Relaxed structures: Fm-3m Rb2SnCl6(111) on Fm-3m Cs2PtCl6(111)

1 cell of Rb2SnCl6(111) on 1 of Cs2PtCl6(111), with [01-1] along [10-1]; the film is strained by +1.3% and +1.3% in the plane and −0.5% along its normal. The learned potential PET-MAD placed the film on the substrate, for up to three pairs of terminations. DFT then relaxed up to 6 Å on each side of the interface, with the rest of the substrate held and the rest of the film rigid, and the same atoms of each slab alone.

The interface (48 Cl, 8 Cs, 4 Pt, 8 Rb and 4 Sn atoms), relaxed in r2SCAN+rVV10:
72
Lattice="7.1792 0 0 -3.5896 6.2174 0 0 0 57.6" pbc="T T F"
Cs 0.005 4.144 7.019
Cl 1.66 0.959 7.079
Cl 5.527 0.957 7.082
Cl 3.59 4.309 7.079
Pt 0.004 0.002 8.428
Cl 0.001 1.907 9.788
Cl -1.935 5.267 9.789
Cl 1.942 5.265 9.786
Cs 3.595 2.077 9.933
Cs 0 0 12.866
Cl 3.59 0.163 12.982
Cl 1.936 3.027 12.982
Cl 5.243 3.027 12.982
Pt 3.59 2.072 14.332
Cl 1.936 1.118 15.682
Cl 5.243 1.118 15.682
Cl 3.59 3.982 15.682
Cs 0 4.145 15.797
Cs 3.59 2.072 18.728
Cl 0 2.235 18.843
Cl -1.654 5.1 18.843
Cl 1.654 5.1 18.843
Pt 0 4.145 20.194
Cl -1.654 3.19 21.544
Cl 1.654 3.19 21.544
Cl 0 6.054 21.544
Cs 0 0 21.659
Cs -0.011 4.164 24.607
Cl 1.639 0.975 24.715
Cl 5.514 0.976 24.711
Cl 3.577 4.332 24.719
Pt -0.015 0.025 26.07
Cl -0.017 1.923 27.431
Cl -1.964 5.297 27.438
Cl 1.931 5.299 27.434
Cs 3.573 2.101 27.489
Rb -0.027 0.048 30.399
Cl 3.558 0.109 30.475
Cl 1.823 3.132 30.46
Cl 5.309 3.123 30.469
Sn 3.559 2.127 31.865
Cl 1.82 1.137 33.269
Cl 5.285 1.126 33.277
Cl 3.562 4.133 33.264
Rb -0.031 4.202 33.295
Rb 3.558 2.134 36.184
Cl -0.043 2.201 36.213
Cl -1.761 5.221 36.208
Cl 1.712 5.198 36.211
Sn -0.031 4.207 37.614
Rb -0.032 0.062 39.046
Cl -1.773 3.215 39.017
Cl 1.7 3.196 39.02
Cl -0.025 6.211 39.02
Rb -0.031 4.207 41.939
Cl 1.712 1.053 41.966
Cl 5.418 1.076 41.963
Cl 3.547 4.274 41.967
Sn -0.031 0.062 43.369
Cl -0.025 2.066 44.775
Rb 3.558 2.134 44.801
Cl -1.89 5.268 44.774
Cl 1.817 5.288 44.772
Rb -0.033 0.061 47.672
Cl 3.543 0.145 47.727
Cl 1.844 3.14 47.722
Cl 5.287 3.112 47.723
Sn 3.559 2.135 49.172
Rb -0.03 4.205 50.34
Cl 1.802 1.139 50.54
Cl 5.293 1.109 50.545
Cl 3.569 4.153 50.541

The strained slab of Fm-3m Rb2SnCl6(111) alone (24 Cl, 8 Rb and 4 Sn atoms), relaxed in r2SCAN+rVV10:
36
Lattice="7.1792 0 0 -3.5896 6.2174 0 0 0 33.6" pbc="T T F"
Cl 3.546 0.125 6.761
Cl 1.805 3.168 6.76
Cl 5.311 3.155 6.76
Rb -0.034 0.078 6.964
Sn 3.554 2.15 8.118
Cl 1.831 1.165 9.571
Cl 5.27 1.15 9.572
Cl 3.563 4.136 9.571
Rb -0.035 4.223 9.609
Cl -0.045 2.217 12.518
Rb 3.556 2.15 12.49
Cl -1.763 5.237 12.514
Cl 1.71 5.214 12.517
Sn -0.033 4.223 13.92
Cl 3.563 0.01 15.326
Cl -1.775 3.232 15.323
Cl 1.697 3.212 15.325
Rb -0.034 0.078 15.351
Rb -0.033 4.223 18.244
Cl 1.71 1.069 18.272
Cl 5.416 1.092 18.269
Cl 3.545 4.29 18.273
Sn -0.034 0.079 19.675
Cl -0.027 2.082 21.08
Rb 3.556 2.151 21.106
Cl -1.892 5.285 21.08
Cl 1.814 5.304 21.078
Rb -0.035 0.077 23.978
Cl 3.541 0.161 24.033
Cl 5.285 3.128 24.029
Cl 1.842 3.157 24.028
Sn 3.556 2.151 25.478
Rb -0.033 4.221 26.645
Cl 1.8 1.155 26.845
Cl 3.566 4.169 26.847
Cl 5.291 1.125 26.851
